Relaxed structures from a DFT study of these cases:
- N on O's site with added H near the interface of amorphous HfO2 on amorphous In3GaZn2O8
- N on O's site near the interface of amorphous HfO2 on amorphous In3GaZn2O8

They can include metastable forms and reference structures, such as a clean host or a free molecule. Learned potentials proposed many of the starting structures, and made any amorphous part.

A periodic cell (Ga10HHf40In30NO159Zn20, charge +3, net moment 1 μB), relaxed in r2SCAN:
261
Lattice="11 0 0 0 11 0 0 0 26.6804" pbc="T T T"
O 5.196 3.327 0.005
O 4.285 5.82 0.344
In 1.641 9.277 0.259
O 4.999 10.976 0.501
Ga 0.769 4.096 0.722
O 3.382 8.292 0.723
In 9.565 1.86 0.916
O 10.418 5.441 0.874
Zn 4.922 1.78 1.129
O 0.259 7.809 1.141
O 6.978 5.448 1.376
O 7.414 9.666 1.456
Zn 6.868 7.533 1.575
In 9.573 9.39 1.798
O 0.496 2.648 1.911
O 0.628 10.225 1.886
In 1.775 0.971 2.005
Zn 5.688 4.132 1.953
O 1.868 5.036 1.993
In 4.682 9.525 1.97
In 3.582 6.545 2.128
Zn 7.158 0.453 2.22
O 8.739 7.428 2.24
In 8.776 5.231 2.347
O 9.197 0.427 2.4
O 6.355 2.308 2.407
Ga 0.635 6.437 2.377
O 3.462 2.119 2.501
O 9.04 3.188 2.785
O 5.269 7.658 2.805
O 2.986 10.432 3.037
Zn 2.988 3.829 3.253
O 4.581 4.987 3.345
O 2.003 7.332 3.275
O 5.652 10.735 3.423
O 10.501 5.75 3.653
In 1.401 9.229 3.699
Zn 4.147 0.844 3.928
Zn 7.493 2.512 3.923
In 10.877 3.533 3.937
O 10.231 9.204 3.988
O 0.6 1.395 4.287
O 7.85 5.539 4.319
In 9.84 0.28 4.406
In 9.091 7.395 4.465
In 5.776 6.431 4.603
O 7.799 0.652 4.756
O 1.878 3.804 4.895
O 7.137 8.034 4.903
In 6.496 9.916 5.147
O 3.652 1.338 5.677
O 7.133 3.058 5.745
O 9.855 3.769 5.738
O 3.885 6.807 5.666
O 1.805 8.918 5.74
In 1.724 1.889 5.985
Ga 8.097 4.627 5.952
O 4.677 9.66 6.245
In 2.675 5.232 6.257
H 1.418 9.606 6.316
O 6.278 5.431 6.443
O 9.877 0.319 6.519
O 9.669 7.728 6.471
Ga 3.414 8.344 6.54
In 7.83 1.302 6.842
Zn 5.536 3.422 6.919
Zn 9.396 9.51 7.026
O 7.491 10.128 7.052
O 1.391 0.022 7.208
Ga 4.306 0.268 7.153
O 5.742 1.425 7.346
O 1.055 5.566 7.44
O 3.829 4.096 7.52
In 10.621 4.069 7.707
O 8.682 5.166 7.714
O 0.99 2.421 7.941
N 2.512 10.994 7.941
Ga 9.117 6.933 7.991
Zn 6.165 6.291 8.059
O 9.057 2.392 8.171
O 2.961 8.014 8.296
In 10.516 0.825 8.47
O 7.521 7.597 8.756
Zn 1.537 6.741 8.909
In 6.747 9.675 8.921
O 9.983 9.784 8.943
O 6.226 3.624 8.982
O 4.813 10.469 9.022
O 10.459 6.949 9.292
Zn 5.698 1.529 9.357
Zn 2.128 1.972 9.469
O 7.381 0.591 9.607
In 8.14 3.654 9.628
In 4.301 4.368 9.585
In 2.856 9.704 9.646
O 10.216 4.25 9.85
O 5.343 6.313 9.797
O 4.011 2.304 9.879
O 2.659 5.664 10.229
Ga 10.537 8.702 10.302
O 10.407 1.099 10.519
O 1.372 8.244 10.573
O 2.276 0.403 10.751
Ga 9.897 5.913 10.813
In 7.069 7.086 10.954
O 6.574 9.098 10.972
O 8.101 5.309 11.141
In 3.869 7.103 11.15
O 1.673 2.931 11.197
In 8.483 0.665 11.306
O 9.184 7.734 11.306
O 3.727 9.113 11.542
O 8.462 2.743 11.614
In 10.62 2.993 11.602
Ga 5.298 10.061 11.845
Zn 0.766 0.358 11.898
In 3.619 1.856 11.925
O 4.103 4.059 12.018
In 2.065 4.763 12.11
O 10.801 9.672 12.084
O 5.513 0.866 12.214
O 10.926 5.253 12.201
O 5.508 6.732 12.522
In 1.373 8.341 12.77
Zn 8.081 4.196 12.886
O 8.016 10.632 12.992
O 2.66 6.621 13.062
O 10.796 1.504 13.158
Ga 5.044 5.056 13.227
In 9.178 8.803 13.167
O 2.644 0.964 13.548
O 5.28 9.814 13.742
O 6.431 4.027 13.767
O 10.76 7.482 13.845
O 1.271 3.909 13.94
O 7.779 7.632 14.04
Zn 5.929 7.95 14.067
Hf 6.413 0.442 14.308
O 9.245 4.518 14.383
Hf 10.996 5.56 14.386
Zn 3.402 10.369 14.388
O 2.31 8.745 14.616
Hf 1.234 2.019 14.694
Zn 9.86 0.698 14.785
O 4.347 5.299 14.937
O 5.195 1.914 15.085
O 8.135 0.399 15.394
Hf 3.169 6.997 15.354
O 0.559 10.912 15.352
Zn 8.312 6.705 15.598
O 10.502 2.405 15.686
O 4.929 7.962 15.699
Hf 5.835 3.89 15.766
O 1.516 5.906 15.801
O 2.495 2.368 16.223
O 10.016 5.931 16.232
O 5.899 10.774 16.199
O 7.5 2.772 16.332
O 3.15 10.698 16.308
Hf 9.275 3.833 16.433
O 6.952 5.447 16.368
Hf 1.392 9.717 16.714
Hf 4.358 1.204 16.876
O 7.665 7.95 17.035
O 2.517 7.834 17.241
Hf 5.839 8.938 17.239
Hf 7.813 0.909 17.342
O 4.691 3.402 17.336
O 10.821 8.279 17.361
O 0.158 4.117 17.582
Hf 0.67 6.408 17.649
O 9.513 10.686 17.649
Hf 2.031 3.314 17.91
O 9.255 2.089 18.224
O 8.637 4.643 18.195
O 5.969 1.28 18.323
Hf 9.068 8.806 18.334
Hf 7.09 6.014 18.352
O 5.333 7.392 18.443
O 4.519 9.917 18.531
O 7.256 10.033 18.527
O 1.314 10.665 18.477
O 3.381 1.885 18.678
O 2.212 5.184 18.697
O 0.909 2.134 19.113
Hf 10.504 0.567 19.232
Hf 10.065 3.684 19.431
O 5.996 4.818 19.355
Hf 3.641 8.159 19.408
Hf 5.251 3.004 19.455
O 10.699 5.877 19.484
O 8.364 7.186 19.478
O 1.522 7.723 19.719
O 10.033 9.486 19.989
Hf 2.525 0.679 20.105
Hf 5.925 10.724 20.051
O 6.845 2.433 20.497
Hf 1.547 5.776 20.622
O 4.534 1.048 20.736
O 9.838 1.943 20.685
O 8.729 4.508 20.727
O 3.642 6.579 20.666
O 2.739 9.712 20.738
O 5.107 9.048 20.913
O 0.653 0.185 21.003
O 0.499 3.992 21.022
Hf 9.309 6.353 21.137
O 4.301 3.689 21.153
Hf 0.722 9.073 21.18
O 7.361 10.684 21.387
O 2.31 1.932 21.721
O 0.126 6.978 21.861
Hf 7.491 3.486 21.983
Hf 0.325 2.138 22.072
O 8.027 7.613 22.071
Hf 4.405 5.484 22.231
O 6.415 5.204 22.376
O 2.268 5.599 22.519
Hf 3.925 9.137 22.596
Hf 8.218 9.521 22.647
Hf 4.155 2.158 22.671
O 1.982 8.553 22.808
O 10.235 9.392 22.784
O 4.18 0.04 23.116
O 8.847 5.381 23.087
O 6.199 2.354 23.247
O 8.921 2.599 23.243
O 4.831 7.367 23.269
O 0.62 0.662 23.723
O 4.064 4.05 23.66
O 0.448 3.239 23.803
Hf 7.228 6.609 23.771
Hf 1.386 6.854 23.778
O 7.254 8.658 24.244
O 8.621 10.901 24.241
Hf 9.726 4.167 24.487
Hf 7.537 1.673 24.647
O 3.23 1.851 24.597
Hf 10.508 10.252 24.672
O 10.94 5.896 24.833
O 3.724 9.187 24.842
O 6.113 0.196 24.927
O 5.744 5.805 25.005
O 2.812 6.286 25.032
O 0.574 8.478 25.222
Hf 4.101 0.103 25.257
Hf 1.175 1.892 25.273
O 8.017 3.505 25.442
O 8.393 6.314 25.506
Hf 3.83 4.361 25.627
Hf 4.485 7.401 25.608
Hf 7.266 9.873 26.067
O 10.816 0.573 26.183
O 10.567 3.139 26.179
Zn 6.902 4.837 26.242
Hf 10.094 7.096 26.224
O 9.267 9.089 26.225
O 2.127 3.542 26.277
O 2.348 0.32 26.515
O 7.903 0.959 26.605
O 6.026 8.291 26.578

A periodic cell (Ga10HHf40In30NO159Zn20, charge +3, net moment 1 μB), relaxed in r2SCAN:
261
Lattice="11 0 0 0 11 0 0 0 26.6804" pbc="T T T"
O 4.314 5.836 0.332
In 1.671 9.28 0.257
O 5.032 0.009 0.502
Ga 0.79 4.088 0.722
O 3.418 8.314 0.724
In 9.618 1.836 0.938
O 10.445 5.447 0.866
Zn 4.98 1.814 1.118
O 0.274 7.828 1.154
O 7.003 5.452 1.358
O 7.45 9.676 1.459
Zn 6.897 7.519 1.559
In 9.617 9.396 1.829
O 0.54 2.628 1.911
O 0.682 10.242 1.906
In 1.861 0.984 1.954
Zn 5.738 4.147 2.009
O 1.889 5.045 1.966
In 4.775 9.543 1.959
In 3.611 6.565 2.108
Zn 7.217 0.47 2.209
O 8.765 7.439 2.238
In 8.8 5.226 2.324
O 6.402 2.323 2.407
Ga 0.655 6.437 2.374
O 9.25 0.417 2.459
O 3.515 2.158 2.495
O 9.078 3.185 2.751
O 5.304 7.673 2.798
O 3.077 10.463 2.991
Zn 3.003 3.864 3.237
O 4.594 5.018 3.337
O 2.033 7.321 3.263
O 5.747 10.762 3.445
O 10.516 5.736 3.639
In 1.513 9.245 3.661
Zn 4.218 0.869 3.905
Zn 7.566 2.503 3.918
In 10.885 3.531 3.943
O 10.303 9.186 4.055
O 7.837 5.539 4.276
O 0.651 1.485 4.393
In 9.068 7.373 4.441
In 9.924 0.305 4.493
In 5.741 6.476 4.619
O 7.922 0.714 4.841
O 1.886 3.924 4.872
O 7.152 8.03 4.936
In 6.553 9.92 5.179
O 3.697 1.378 5.645
O 3.826 6.878 5.645
O 7.035 3.083 5.693
O 9.794 3.718 5.714
O 1.72 9.041 5.718
Ga 8.04 4.635 5.915
In 1.845 2.113 6.029
O 4.604 9.694 6.122
In 2.593 5.366 6.266
Zn 10.89 9.098 6.336
O 6.217 5.441 6.392
O 9.774 7.612 6.416
H 1.848 10.624 6.408
Ga 3.312 8.418 6.5
O 10.338 10.914 6.525
In 7.622 1.379 6.868
Zn 5.424 3.512 6.854
Ga 4.334 0.247 7.116
O 7.359 10.309 7.061
N 2.245 10.996 7.298
O 5.593 1.582 7.448
O 3.675 4.087 7.471
O 0.975 5.557 7.487
O 8.662 5.205 7.635
In 10.538 4.026 7.692
O 0.912 2.327 7.906
Ga 9.091 6.982 7.947
O 8.997 2.306 8.121
Zn 6.307 6.041 8.165
O 2.831 8.081 8.261
O 1.442 10.601 8.277
In 10.338 0.644 8.438
O 6.234 3.996 8.84
O 7.511 7.548 8.76
Zn 1.453 6.78 8.943
O 4.686 10.49 8.9
In 7.033 9.699 8.954
O 10.38 7.011 9.315
Zn 5.468 1.345 9.441
Zn 1.988 2.021 9.511
In 4.225 4.423 9.529
O 9.362 9.919 9.477
O 7.242 0.739 9.688
In 8.03 3.498 9.673
In 2.856 9.687 9.69
O 10.1 4.219 9.816
O 5.26 6.356 9.83
O 3.938 2.384 9.865
O 2.586 5.707 10.238
O 10.501 1.154 10.448
Ga 10.383 8.703 10.409
O 1.257 8.329 10.589
O 2.332 0.43 10.744
Ga 9.801 5.875 10.795
O 6.495 9.091 10.912
In 7.013 7.063 10.952
O 8.018 5.248 11.143
In 8.606 0.518 11.215
O 1.632 2.95 11.226
In 3.846 7.093 11.203
O 9.113 7.658 11.412
O 8.445 2.646 11.624
In 10.575 2.997 11.604
O 3.691 9.109 11.582
Zn 0.794 0.357 11.881
In 3.583 1.895 11.934
Ga 5.283 10.053 11.866
O 4.057 4.087 12.03
In 2.019 4.787 12.113
O 5.433 0.862 12.217
O 10.866 5.23 12.179
O 10.737 9.712 12.169
O 5.495 6.735 12.563
In 1.327 8.363 12.79
Zn 8.054 4.136 12.88
O 7.96 10.612 12.939
O 10.793 1.495 13.139
O 2.617 6.637 13.069
Ga 5.027 5.048 13.239
In 9.133 8.802 13.239
O 2.606 0.959 13.541
O 6.402 3.999 13.768
O 5.269 9.812 13.757
O 1.243 3.917 13.942
O 10.735 7.473 13.863
O 7.743 7.649 14.116
Zn 5.897 7.946 14.1
Hf 6.407 0.447 14.288
O 9.209 4.505 14.384
Hf 10.959 5.55 14.384
Zn 3.382 10.378 14.385
O 2.285 8.752 14.629
Zn 9.856 0.696 14.749
Hf 1.217 2.024 14.694
O 4.33 5.3 14.948
O 5.175 1.903 15.088
O 8.136 0.387 15.365
Hf 3.142 6.997 15.36
O 0.548 10.916 15.36
Zn 8.296 6.681 15.628
O 10.482 2.398 15.675
O 4.896 7.966 15.723
Hf 5.817 3.882 15.771
O 1.492 5.901 15.794
O 2.485 2.363 16.219
O 9.999 5.911 16.236
O 5.916 10.776 16.201
O 7.485 2.757 16.326
O 3.147 10.691 16.31
Hf 9.259 3.816 16.437
O 6.927 5.434 16.386
Hf 1.38 9.716 16.711
Hf 4.357 1.19 16.88
O 7.654 7.936 17.059
O 2.496 7.821 17.243
Hf 5.834 8.937 17.245
Hf 7.809 0.892 17.324
O 4.679 3.395 17.343
O 10.81 8.27 17.363
O 0.154 4.106 17.58
Hf 0.664 6.399 17.646
O 9.508 10.675 17.646
Hf 2.031 3.308 17.908
O 9.25 2.082 18.214
O 8.629 4.635 18.199
O 5.972 1.277 18.325
Hf 9.063 8.798 18.343
Hf 7.082 6.01 18.366
O 5.329 7.393 18.453
O 4.519 9.922 18.531
O 7.256 10.031 18.533
O 1.308 10.66 18.479
O 3.377 1.877 18.678
O 2.209 5.18 18.694
O 0.908 2.13 19.114
Hf 10.5 0.563 19.228
Hf 10.064 3.679 19.428
O 5.988 4.814 19.368
Hf 3.642 8.162 19.415
Hf 5.249 2.997 19.457
O 10.702 5.873 19.485
O 8.365 7.178 19.489
O 1.526 7.724 19.728
O 10.031 9.484 19.995
Hf 2.522 0.681 20.108
Hf 5.931 10.729 20.054
O 6.844 2.426 20.503
Hf 1.554 5.773 20.621
O 4.535 1.052 20.734
O 9.834 1.941 20.681
O 8.733 4.505 20.729
O 3.648 6.576 20.663
O 2.741 9.717 20.742
O 5.108 9.05 20.91
O 0.649 0.186 21.003
O 0.5 3.989 21.023
Hf 9.321 6.347 21.139
O 4.303 3.689 21.156
Hf 0.726 9.073 21.183
O 7.362 10.68 21.397
O 2.313 1.929 21.728
O 0.138 6.976 21.863
Hf 7.502 3.479 21.984
Hf 0.323 2.138 22.07
O 8.045 7.613 22.076
Hf 4.422 5.488 22.228
O 6.433 5.201 22.38
O 2.282 5.597 22.518
Hf 3.932 9.145 22.596
Hf 4.166 2.162 22.669
Hf 8.23 9.521 22.653
O 1.99 8.56 22.811
O 10.247 9.388 22.791
O 4.21 0.046 23.116
O 8.872 5.38 23.089
O 8.944 2.596 23.241
O 6.215 2.354 23.256
O 4.828 7.375 23.265
O 0.63 0.662 23.722
O 4.083 4.057 23.662
O 0.466 3.24 23.803
Hf 7.261 6.604 23.778
Hf 1.405 6.854 23.775
O 7.273 8.654 24.252
O 8.642 10.899 24.25
Hf 9.748 4.171 24.492
O 3.247 1.85 24.59
Hf 7.563 1.677 24.651
Hf 10.53 10.248 24.674
O 10.964 5.897 24.834
O 3.741 9.201 24.843
O 6.146 0.198 24.932
O 5.77 5.823 24.999
O 2.832 6.296 25.033
O 0.6 8.478 25.227
Hf 4.134 0.113 25.255
Hf 1.195 1.894 25.264
O 8.037 3.51 25.435
O 8.422 6.322 25.507
Hf 3.842 4.375 25.625
Hf 4.51 7.414 25.598
Hf 7.306 9.877 26.07
O 10.851 0.564 26.19
O 10.589 3.133 26.182
Zn 6.881 4.801 26.239
Hf 10.118 7.101 26.225
O 9.297 9.095 26.233
O 2.151 3.536 26.275
O 2.38 0.325 26.512
O 7.942 0.962 26.62
O 6.042 8.313 26.589
O 5.236 3.35 26.663

A periodic cell (Ga10HHf40In30NO159Zn20, charge +2), relaxed in r2SCAN:
261
Lattice="11 0 0 0 11 0 0 0 26.6804" pbc="T T T"
O 4.307 5.813 0.319
In 1.669 9.308 0.274
O 4.971 10.995 0.505
Ga 0.801 4.092 0.723
O 3.413 8.304 0.708
In 9.598 1.854 0.933
O 10.454 5.454 0.872
Zn 4.891 1.801 1.115
O 0.268 7.838 1.148
O 6.998 5.448 1.363
O 7.467 9.664 1.432
Zn 6.894 7.54 1.579
In 9.62 9.39 1.826
O 0.491 2.675 1.936
O 0.693 10.242 1.923
Zn 5.736 4.123 1.984
O 1.895 5.039 1.976
In 4.704 9.544 1.982
In 3.614 6.541 2.097
Zn 7.196 0.46 2.166
In 1.722 1.013 2.296
In 8.794 5.244 2.346
O 8.758 7.437 2.255
O 9.24 0.422 2.442
O 6.334 2.286 2.423
Ga 0.651 6.434 2.365
O 3.461 2.153 2.5
O 9.035 3.192 2.758
O 5.289 7.669 2.794
O 3.055 10.456 3.092
O 2.038 7.313 3.239
Zn 3.006 3.86 3.291
O 4.6 5.001 3.328
O 5.752 10.725 3.416
O 10.524 5.745 3.651
In 1.489 9.202 3.719
Zn 4.294 0.905 3.902
Zn 7.532 2.481 3.915
In 10.866 3.542 3.959
O 10.287 9.183 4.006
O 0.666 1.401 4.306
O 7.853 5.558 4.292
In 9.878 0.267 4.482
In 9.087 7.402 4.485
In 5.74 6.466 4.621
O 7.882 0.696 4.83
O 1.856 3.842 4.905
O 7.145 8.026 4.935
In 6.526 9.913 5.189
O 3.795 1.485 5.606
O 3.818 6.837 5.639
O 7.036 3.061 5.699
O 9.78 3.687 5.716
O 1.715 8.948 5.758
Ga 8.025 4.623 5.911
In 1.818 1.954 6.054
O 4.596 9.687 6.134
In 2.579 5.315 6.271
O 6.21 5.417 6.384
H 2.139 10.457 6.444
O 9.789 7.754 6.451
Ga 3.335 8.376 6.518
Zn 10.977 9.219 6.533
O 10.257 10.996 6.513
Zn 5.398 3.459 6.83
In 7.652 1.352 6.881
Ga 4.293 0.269 7.11
O 7.359 10.287 7.06
N 2.264 0.142 7.206
O 5.61 1.557 7.466
O 3.7 4.11 7.5
O 0.958 5.595 7.468
O 8.678 5.259 7.589
In 10.525 4.058 7.694
O 0.886 2.424 7.942
Ga 9.088 7.035 7.934
O 8.993 2.316 8.14
Zn 6.334 6.018 8.157
O 1.368 10.592 8.226
O 2.883 8.047 8.286
In 10.433 0.701 8.446
O 6.253 4.008 8.845
O 7.498 7.561 8.76
Zn 1.449 6.792 8.933
In 6.962 9.713 8.947
O 4.697 10.477 8.925
O 10.367 7.024 9.313
Zn 5.45 1.346 9.44
Zn 1.999 2.062 9.488
In 4.245 4.443 9.534
O 9.373 9.956 9.488
In 2.786 9.739 9.609
O 7.226 0.749 9.695
In 8.022 3.47 9.695
O 10.074 4.242 9.824
O 5.268 6.366 9.823
O 3.942 2.408 9.87
O 2.587 5.722 10.235
Ga 10.377 8.72 10.398
O 10.495 1.186 10.471
O 1.241 8.334 10.578
O 2.325 0.466 10.727
Ga 9.788 5.891 10.793
In 7.01 7.079 10.943
O 6.479 9.105 10.924
In 3.838 7.143 11.149
In 8.613 0.502 11.185
O 1.632 2.977 11.23
O 8.008 5.263 11.159
O 9.108 7.678 11.413
O 3.639 9.145 11.547
O 8.441 2.644 11.647
In 10.572 3.018 11.603
Ga 5.233 10.075 11.829
Zn 0.791 0.379 11.865
In 3.571 1.918 11.926
O 4.055 4.104 12.034
In 2.021 4.815 12.106
O 5.419 0.876 12.216
O 10.864 5.253 12.181
O 10.745 9.732 12.176
O 5.475 6.765 12.547
In 1.338 8.386 12.773
Zn 8.055 4.152 12.878
O 7.971 10.629 12.936
O 10.808 1.518 13.144
O 2.62 6.66 13.071
Ga 5.021 5.082 13.229
In 9.139 8.817 13.235
O 2.609 0.979 13.544
O 5.252 9.825 13.73
O 6.4 4.038 13.765
O 1.248 3.942 13.946
O 10.744 7.496 13.863
O 7.742 7.676 14.121
Zn 5.894 7.971 14.073
Hf 6.409 0.446 14.261
O 9.209 4.53 14.385
Hf 10.964 5.573 14.379
Zn 3.38 10.394 14.376
O 2.281 8.772 14.632
Zn 9.856 0.713 14.729
Hf 1.219 2.047 14.686
O 4.33 5.314 14.947
O 5.194 1.914 15.079
Hf 3.147 7.011 15.346
O 8.139 0.402 15.356
O 0.546 10.934 15.363
Zn 8.299 6.688 15.615
O 10.482 2.412 15.673
O 4.903 7.978 15.709
Hf 5.823 3.893 15.76
O 1.497 5.924 15.795
O 2.493 2.375 16.213
O 10.005 5.926 16.238
O 5.918 10.774 16.181
O 7.494 2.772 16.325
O 3.151 10.705 16.305
Hf 9.266 3.833 16.431
O 6.936 5.442 16.383
Hf 1.384 9.729 16.696
Hf 4.368 1.198 16.866
O 7.664 7.939 17.056
O 2.515 7.832 17.248
Hf 5.844 8.941 17.231
Hf 7.819 0.901 17.312
O 4.685 3.402 17.336
O 10.821 8.279 17.358
O 0.165 4.112 17.575
Hf 0.674 6.41 17.647
O 9.518 10.68 17.641
Hf 2.042 3.312 17.904
O 9.257 2.083 18.216
O 8.638 4.639 18.198
O 5.982 1.28 18.31
Hf 9.072 8.803 18.337
Hf 7.092 6.015 18.361
O 5.338 7.394 18.439
O 4.53 9.922 18.519
O 7.266 10.036 18.521
O 1.316 10.665 18.473
O 3.386 1.877 18.669
O 2.219 5.184 18.689
O 0.916 2.133 19.106
Hf 10.51 0.564 19.225
Hf 5.261 2.997 19.447
Hf 10.078 3.677 19.424
O 5.995 4.817 19.361
Hf 3.64 8.161 19.387
O 10.708 5.869 19.482
O 8.378 7.18 19.484
O 1.522 7.72 19.713
O 10.039 9.487 19.99
Hf 5.943 10.726 20.045
Hf 2.534 0.677 20.1
O 6.854 2.424 20.495
Hf 1.562 5.772 20.617
O 3.653 6.584 20.648
O 4.547 1.048 20.721
O 9.849 1.94 20.683
O 8.743 4.497 20.722
O 2.752 9.709 20.722
O 5.126 9.051 20.896
O 0.664 0.182 20.999
O 0.512 3.989 21.019
O 4.305 3.683 21.136
Hf 9.332 6.338 21.135
Hf 0.737 9.071 21.177
O 7.377 10.675 21.388
O 2.324 1.925 21.721
O 0.146 6.973 21.858
Hf 7.522 3.465 21.983
Hf 0.338 2.133 22.079
O 8.058 7.605 22.068
Hf 4.436 5.485 22.205
O 6.446 5.183 22.367
O 2.296 5.599 22.506
Hf 3.953 9.126 22.584
Hf 8.245 9.515 22.645
Hf 4.178 2.16 22.662
O 2.008 8.55 22.795
O 10.261 9.387 22.784
O 4.199 0.038 23.095
O 8.881 5.366 23.083
O 6.227 2.341 23.248
O 8.955 2.583 23.243
O 4.867 7.349 23.235
O 4.101 4.06 23.639
O 0.635 0.663 23.723
O 0.481 3.231 23.805
Hf 7.264 6.592 23.766
Hf 1.417 6.852 23.774
O 7.282 8.643 24.234
O 8.648 10.889 24.246
Hf 9.768 4.155 24.489
O 3.284 1.872 24.589
Hf 7.565 1.664 24.656
Hf 10.542 10.243 24.678
O 10.975 5.887 24.828
O 3.796 9.166 24.798
O 6.152 0.185 24.937
O 5.784 5.804 24.995
O 2.847 6.28 25.013
Hf 4.123 0.092 25.233
O 0.611 8.467 25.218
Hf 1.216 1.859 25.295
O 8.048 3.501 25.436
O 8.431 6.317 25.498
Hf 3.853 4.346 25.609
Hf 4.523 7.394 25.596
Hf 7.313 9.853 26.053
O 10.816 0.565 26.192
O 10.602 3.132 26.186
Zn 6.914 4.813 26.242
Hf 10.13 7.098 26.215
O 9.306 9.082 26.212
O 2.155 3.529 26.275
O 2.341 0.254 26.359
O 7.926 0.961 26.624
O 6.06 8.289 26.571
O 5.235 3.33 26.665
